Relaxed surfaces of ReLi2Br6 (C2/m)

Miller indices refer to the conventional cell with roughly a = 6.5 Å, b = 11.3 Å, c = 6.5 Å, beta = 109.6°. A slab's termination, or an adsorbate's site, needn't be the most stable one. Unless it was free, the lattice is the bulk crystal's, which may come from another functional.

A (001) slab (24 Br, 8 Li and 4 Re atoms), relaxed in r2SCAN+rVV10:
36
Lattice="6.5555 0 0 0 11.3325 0 0 0 23.6449" pbc="T T F"
Br 6.439 0 7.258
Br 3.367 1.777 7.258
Br 0.089 3.89 7.258
Br 3.162 5.666 7.258
Br 0.089 7.443 7.258
Br 3.367 9.556 7.258
Re 4.388 0 8.73
Li 1.111 1.887 8.724
Li 4.388 3.78 8.724
Re 1.11 5.666 8.73
Li 4.388 7.553 8.724
Li 1.111 9.446 8.724
Br 2.333 0 10.187
Br 5.411 1.775 10.205
Br 2.133 3.891 10.205
Br 5.611 5.666 10.187
Br 2.133 7.441 10.205
Br 5.411 9.557 10.205
Br 1.203 1.775 13.44
Br 4.48 3.891 13.44
Br 4.48 7.441 13.44
Br 1.203 9.557 13.44
Br 4.28 0 13.458
Br 1.002 5.666 13.458
Re 2.226 0 14.915
Li 5.503 1.887 14.921
Li 2.225 3.78 14.921
Re 5.504 5.666 14.915
Li 2.225 7.553 14.921
Li 5.503 9.446 14.921
Br 0.174 0 16.387
Br 3.247 1.777 16.387
Br 6.524 3.89 16.387
Br 3.452 5.666 16.387
Br 6.524 7.443 16.387
Br 3.247 9.556 16.387

A (11-2) slab (48 Br, 16 Li and 8 Re atoms), relaxed in r2SCAN+rVV10:
72
Lattice="11.3575 0 0 -1.2282 13.0343 0 0 0 28.1928" pbc="T T F"
Br 9.983 5.3 7.356
Br 9.368 11.817 7.356
Br 0.591 2.049 8.152
Br -0.023 8.566 8.152
Li 9.707 3.114 8.685
Li 9.093 9.631 8.685
Br 1.695 5.667 9.167
Br 1.081 12.184 9.167
Re 10.668 6.498 9.448
Re 10.054 13.015 9.448
Br 8.955 0.882 9.706
Br 8.341 7.399 9.706
Br 3.858 2.625 10.309
Br 3.244 9.142 10.309
Li 1.296 3.4 10.473
Li 0.682 9.918 10.473
Br 10.11 4.44 10.807
Br 9.496 10.957 10.807
Br 5.042 5.825 11.284
Br 4.428 12.343 11.284
Li 3.144 0.297 11.461
Li 2.53 6.814 11.461
Br 0.605 1.117 11.611
Br -0.009 7.634 11.611
Br 6.815 2.905 12.266
Br 6.201 9.422 12.266
Re 4.437 3.711 12.519
Re 3.823 10.228 12.519
Br 2.062 4.518 12.794
Br 1.448 11.035 12.794
Br 8.252 6.351 13.48
Br 7.638 12.868 13.48
Li 6.31 0.609 13.566
Li 5.696 7.126 13.566
Br 3.824 1.593 13.747
Br 3.21 8.11 13.747
Br 10.067 3.032 14.446
Br 9.453 9.549 14.446
Li 7.581 4.016 14.627
Li 6.967 10.534 14.627
Br 5.025 4.791 14.713
Br 4.411 11.308 14.713
Br 0.471 0.107 15.398
Br -0.143 6.624 15.398
Re 9.454 0.914 15.674
Re 8.84 7.431 15.674
Br 7.076 1.72 15.927
Br 6.462 8.237 15.927
Br 1.929 3.508 16.582
Br 1.315 10.025 16.582
Li 10.747 4.328 16.732
Li 10.133 10.845 16.732
Br 8.235 5.317 16.909
Br 7.621 11.834 16.909
Br 3.781 0.185 17.386
Br 3.167 6.702 17.386
Li 1.237 1.225 17.72
Li 0.623 7.742 17.72
Br 10.033 2 17.884
Br 9.419 8.517 17.884
Br 4.936 3.744 18.487
Br 4.322 10.261 18.487
Re 2.609 4.644 18.744
Re 1.995 11.161 18.744
Br 0.225 5.475 19.026
Br -0.39 11.993 19.026
Li 4.184 1.511 19.508
Li 3.57 8.028 19.508
Br 1.943 2.576 20.041
Br 1.329 9.094 20.041
Br 3.294 5.842 20.837
Br 2.68 12.359 20.837

A (111) slab (48 Br, 16 Li and 8 Re atoms), relaxed in r2SCAN+rVV10:
72
Lattice="9.9919 0 0 2.855 12.7769 0 0 0 29.8218" pbc="T T F"
Br 8.593 2.654 7.286
Br 10.02 9.042 7.286
Br 7.849 6.328 8.31
Br 9.276 12.716 8.31
Li 9.698 4.608 8.535
Li 11.125 10.996 8.535
Br 9.812 0.08 9.403
Br 11.239 6.469 9.403
Re 7.871 1.658 9.471
Br 5.841 3.192 9.503
Re 9.298 8.046 9.471
Br 7.268 9.58 9.503
Br 9.219 3.403 10.711
Li 7.089 5.183 10.722
Br 10.646 9.792 10.711
Li 8.517 11.571 10.722
Br 3.474 0.336 10.848
Br 4.901 6.725 10.848
Br 7.177 0.725 11.731
Br 8.605 7.113 11.731
Li 4.997 2.294 11.893
Li 6.424 8.682 11.893
Br 2.901 4.01 11.976
Br 4.329 10.399 11.976
Br 0.81 0.917 13.116
Br 6.285 4.303 13.109
Re 4.262 5.808 13.114
Br 2.237 7.306 13.116
Br 7.712 10.691 13.109
Re 5.69 12.196 13.114
Br 4.203 1.212 14.246
Br 5.63 7.6 14.246
Li 2.121 2.928 14.308
Li 3.549 9.317 14.308
Br 9.906 4.487 14.447
Br 11.333 10.875 14.447
Br 3.615 4.894 15.375
Br 5.043 11.283 15.375
Li 9.972 0.064 15.513
Li 11.4 6.452 15.513
Br 7.89 1.781 15.575
Br 9.318 8.169 15.575
Br 1.292 2.075 16.706
Re 9.259 3.573 16.708
Br 7.236 5.078 16.713
Br 2.719 8.464 16.706
Re 10.686 9.962 16.708
Br 8.664 11.466 16.713
Br 10.62 5.371 17.845
Br 12.047 11.759 17.845
Li 7.097 0.698 17.929
Li 8.524 7.087 17.929
Br 4.916 2.268 18.09
Br 6.344 8.656 18.09
Br 8.62 2.656 18.973
Br 10.047 9.045 18.973
Li 6.432 4.198 19.1
Br 4.302 5.978 19.111
Li 7.859 10.587 19.1
Br 5.729 12.366 19.111
Br 7.68 6.189 20.318
Br 9.107 12.578 20.318
Re 4.223 1.334 20.35
Br 2.282 2.912 20.419
Re 5.65 7.723 20.35
Br 3.709 9.301 20.419
Li 3.823 4.773 21.287
Li 5.251 11.161 21.287
Br 5.672 3.053 21.511
Br 7.1 9.441 21.511
Br 3.501 0.339 22.536
Br 4.928 6.727 22.536

A (021) slab (24 Br, 8 Li and 4 Re atoms), relaxed in r2SCAN+rVV10:
36
Lattice="6.5555 0 0 -1.1119 8.3788 0 0 0 31.6569" pbc="T T F"
Br -0.028 6.758 7.273
Li 4.365 5.934 8.414
Br 3.095 8.125 8.502
Br 2.209 4.721 9.144
Re 1.094 6.94 9.509
Br 1.163 0.85 9.866
Br 5.644 5.857 10.591
Li 4.385 8.261 10.961
Br 4.476 2.304 11.436
Br 2.152 7.083 11.814
Li 2.217 1.119 12.325
Br 1.006 3.474 12.757
Br 6.519 0.116 13.428
Re 5.502 2.406 13.742
Br 4.485 4.695 14.059
Br 3.444 1.329 14.716
Li 2.223 3.675 15.128
Br 1.207 6.121 15.607
Br -0.037 2.515 16.05
Li 5.502 4.961 16.529
Br 4.282 7.306 16.94
Br 3.241 3.941 17.598
Re 2.223 6.23 17.914
Br 2.318 0.141 18.228
Br 0.163 5.161 18.9
Li 5.508 7.516 19.332
Br 5.573 1.552 19.843
Br 3.249 6.332 20.221
Li 3.341 0.375 20.696
Br 2.081 2.779 21.066
Br 0.007 7.786 21.791
Re 0.076 1.696 22.148
Br 5.516 3.915 22.513
Br 4.631 0.51 23.155
Li 3.36 2.701 23.244
Br 1.197 1.878 24.384
